Relaxed surfaces of Sr3Al2O6 (I4/mmm)

Miller indices refer to the conventional cell with roughly a = 3.8 Å, c = 20.4 Å. A slab's termination, or an adsorbate's site, needn't be the most stable one. Unless it was free, the lattice is the bulk crystal's, which may come from another functional.

A (001) slab with H2O added as an adsorbate (Al4H2O13Sr6), relaxed in r2SCAN with the first 12 atoms held:
25
Lattice="3.7498 3.7498 0 -3.7498 3.7498 0 0 0 23.1871" pbc="T T F"
O 0 0 6.454
O 0 3.75 6.454
Sr -1.875 1.875 6.664
Sr 1.875 1.875 6.664
Al 0 0 8.235
Al 0 3.75 8.235
O 0 1.875 8.611
O -1.875 3.75 8.611
O 1.875 3.75 8.611
O 0 5.625 8.611
Sr -1.875 1.875 10.344
Sr 1.875 1.875 10.344
O 0.002 5.629 12.036
O -0.002 1.868 12.11
O -1.88 3.747 12.082
O 1.878 3.752 12.068
Al 0.001 3.765 12.449
Al -0.001 7.487 12.424
Sr -1.86 1.88 14.031
Sr 1.874 1.891 14.08
O 0.003 3.8 14.215
O -0.03 7.408 14.218
H 0.226 0.524 15.531
O 0.49 1.202 16.272
H 0.612 0.719 17.09

A (001) slab with H2O added as an adsorbate (Al4H2O13Sr6), relaxed in r2SCAN with the first 12 atoms held:
25
Lattice="3.7498 3.7498 0 -3.7498 3.7498 0 0 0 23.1871" pbc="T T F"
O 0 0 6.454
O 0 3.75 6.454
Sr -1.875 1.875 6.664
Sr 1.875 1.875 6.664
Al 0 0 8.235
Al 0 3.75 8.235
O 0 1.875 8.611
O -1.875 3.75 8.611
O 1.875 3.75 8.611
O 0 5.625 8.611
Sr -1.875 1.875 10.344
Sr 1.875 1.875 10.344
O 0.001 1.876 12.075
O -1.875 3.75 12.088
O 1.875 3.751 12.057
O 0 5.625 12.075
Al -3.742 3.751 12.438
Al -0.007 3.751 12.437
Sr 1.875 1.93 14.05
Sr 1.875 5.574 14.047
O 3.707 3.75 14.219
O 0.043 3.75 14.219
H -2.683 3.759 15.532
H -1.062 3.759 15.524
O -1.87 3.778 16.103
